Relaxed structures: YRhPtSi2

One point defect at a time was put into YRhPtSi2: Y vacancy; Pt-on-Y antisite. The perfect cell has 40 atoms. Its lattice was held, and the atoms relaxed.

YRhPtSi2 (P4/nmm), relaxed in r2SCAN:
{"group": "P4/nmm", "origin": 2, "cell": {"a": 4.11, "c": 9.905}, "sites": [["Pt", "2c", 0.25, 0.25, 0.6292], ["Rh", "2a", 0.25, 0.75, 0], ["Si", "2b", 0.25, 0.75, 0.5], ["Si", "2c", 0.25, 0.25, 0.8736], ["Y", "2c", 0.25, 0.25, 0.2518]]}

YRhPtSi2 (P4/nmm), relaxed in PBEsol:
{"group": "P4/nmm", "origin": 2, "cell": {"a": 4.091, "c": 9.845}, "sites": [["Pt", "2c", 0.25, 0.25, 0.6295], ["Rh", "2a", 0.25, 0.75, 0], ["Si", "2b", 0.25, 0.75, 0.5], ["Si", "2c", 0.25, 0.25, 0.8733], ["Y", "2c", 0.25, 0.25, 0.2517]]}

YRhPtSi2 (P4/nmm), relaxed in r2SCAN+SOC:
{"group": "P4/nmm", "origin": 2, "cell": {"a": 4.108, "c": 9.9}, "sites": [["Pt", "2c", 0.25, 0.25, 0.6291], ["Rh", "2a", 0.25, 0.75, 0], ["Si", "2b", 0.25, 0.75, 0.5], ["Si", "2c", 0.25, 0.25, 0.8734], ["Y", "2c", 0.25, 0.25, 0.2521]]}

A neutral Y vacancy in YRhPtSi2 (P4/nmm), 40-atom cell, relaxed in r2SCAN:
{"group": "I4mm", "cell": {"a": 8.221, "c": 19.81}, "sites": [["Pt", "2a", 0, 0, 0.3162], ["Pt", "2a", 0, 0, 0.8118], ["Pt", "4b", 0, 0.5, 0.3162], ["Pt", "8c", 0.2494, 0.2494, 0.185], ["Rh", "8d", 0, 0.2495, 0.5008], ["Rh", "8d", 0, 0.2497, 0.9998], ["Si", "2a", 0, 0, 0.4376], ["Si", "2a", 0, 0, 0.936], ["Si", "4b", 0, 0.5, 0.4381], ["Si", "8c", 0.2485, 0.2485, 0.0629], ["Si", "8d", 0, 0.2486, 0.2493], ["Si", "8d", 0, 0.2546, 0.7498], ["Y", "2a", 0, 0, 0.6266], ["Y", "4b", 0, 0.5, 0.1263], ["Y", "8c", 0.2495, 0.2495, 0.3736]]}

A neutral Y vacancy in YRhPtSi2 (P4/nmm), 40-atom cell, relaxed in PBEsol:
{"group": "I4mm", "cell": {"a": 8.183, "c": 19.69}, "sites": [["Pt", "2a", 0, 0, 0.3164], ["Pt", "2a", 0, 0, 0.8121], ["Pt", "4b", 0, 0.5, 0.3162], ["Pt", "8c", 0.2493, 0.2493, 0.1849], ["Rh", "8d", 0, 0.2496, 0.5009], ["Rh", "8d", 0, 0.2497, 0.9995], ["Si", "2a", 0, 0, 0.4376], ["Si", "2a", 0, 0, 0.9357], ["Si", "4b", 0, 0.5, 0.4378], ["Si", "8c", 0.2483, 0.2483, 0.0631], ["Si", "8d", 0, 0.2486, 0.2495], ["Si", "8d", 0, 0.254, 0.7497], ["Y", "2a", 0, 0, 0.6264], ["Y", "4b", 0, 0.5, 0.1262], ["Y", "8c", 0.2495, 0.2495, 0.3738]]}

A neutral Y vacancy in YRhPtSi2 (P4/nmm), 40-atom cell, relaxed in r2SCAN+SOC:
{"group": "I4mm", "cell": {"a": 8.216, "c": 19.799}, "sites": [["Pt", "2a", 0, 0, 0.3162], ["Pt", "2a", 0, 0, 0.812], ["Pt", "4b", 0, 0.5, 0.316], ["Pt", "8c", 0.2496, 0.2496, 0.1852], ["Rh", "8d", 0, 0.2496, 0.5008], ["Rh", "8d", 0, 0.2497, 0.9998], ["Si", "2a", 0, 0, 0.4376], ["Si", "2a", 0, 0, 0.936], ["Si", "4b", 0, 0.5, 0.4379], ["Si", "8c", 0.2485, 0.2485, 0.063], ["Si", "8d", 0, 0.2481, 0.2492], ["Si", "8d", 0, 0.2542, 0.7499], ["Y", "2a", 0, 0, 0.6263], ["Y", "4b", 0, 0.5, 0.1263], ["Y", "8c", 0.2495, 0.2495, 0.3736]]}

A neutral Pt-on-Y antisite in YRhPtSi2 (P4/nmm), 40-atom cell, relaxed in r2SCAN:
{"group": "I4mm", "cell": {"a": 8.221, "c": 19.81}, "sites": [["Pt", "2a", 0, 0, 0.1047], ["Pt", "2a", 0, 0, 0.3201], ["Pt", "2a", 0, 0, 0.8071], ["Pt", "4b", 0, 0.5, 0.3165], ["Pt", "8c", 0.2412, 0.2412, 0.1848], ["Rh", "8d", 0, 0.2472, 0.9995], ["Rh", "8d", 0, 0.2499, 0.5027], ["Si", "2a", 0, 0, 0.4402], ["Si", "2a", 0, 0, 0.9317], ["Si", "4b", 0, 0.5, 0.4386], ["Si", "8c", 0.2462, 0.2462, 0.0636], ["Si", "8d", 0, 0.2474, 0.2532], ["Si", "8d", 0, 0.2568, 0.7471], ["Y", "2a", 0, 0, 0.6292], ["Y", "4b", 0, 0.5, 0.1259], ["Y", "8c", 0.2487, 0.2487, 0.8754]]}

A neutral Pt-on-Y antisite in YRhPtSi2 (P4/nmm), 40-atom cell, relaxed in PBEsol:
{"group": "I4mm", "cell": {"a": 8.183, "c": 19.69}, "sites": [["Pt", "2a", 0, 0, 0.1066], ["Pt", "2a", 0, 0, 0.3208], ["Pt", "2a", 0, 0, 0.8071], ["Pt", "4b", 0, 0.5, 0.3164], ["Pt", "8c", 0.2403, 0.2403, 0.1846], ["Rh", "8d", 0, 0.2468, 0.9994], ["Rh", "8d", 0, 0.2502, 0.5026], ["Si", "2a", 0, 0, 0.4405], ["Si", "2a", 0, 0, 0.9313], ["Si", "4b", 0, 0.5, 0.4383], ["Si", "8c", 0.2464, 0.2464, 0.0637], ["Si", "8d", 0, 0.2468, 0.2536], ["Si", "8d", 0, 0.2562, 0.7466], ["Y", "2a", 0, 0, 0.6291], ["Y", "4b", 0, 0.5, 0.1256], ["Y", "8c", 0.2486, 0.2486, 0.8755]]}

A neutral Pt-on-Y antisite in YRhPtSi2 (P4/nmm), 40-atom cell, relaxed in r2SCAN+SOC:
{"group": "I4mm", "cell": {"a": 8.216, "c": 19.799}, "sites": [["Pt", "2a", 0, 0, 0.1046], ["Pt", "2a", 0, 0, 0.3202], ["Pt", "2a", 0, 0, 0.8071], ["Pt", "4b", 0, 0.5, 0.3164], ["Pt", "8c", 0.2415, 0.2415, 0.1849], ["Rh", "8d", 0, 0.2471, 0.9995], ["Rh", "8d", 0, 0.2499, 0.5026], ["Si", "2a", 0, 0, 0.4402], ["Si", "2a", 0, 0, 0.9315], ["Si", "4b", 0, 0.5, 0.4384], ["Si", "8c", 0.2462, 0.2462, 0.0638], ["Si", "8d", 0, 0.247, 0.2531], ["Si", "8d", 0, 0.2567, 0.7473], ["Y", "2a", 0, 0, 0.6291], ["Y", "4b", 0, 0.5, 0.1259], ["Y", "8c", 0.2486, 0.2486, 0.8752]]}
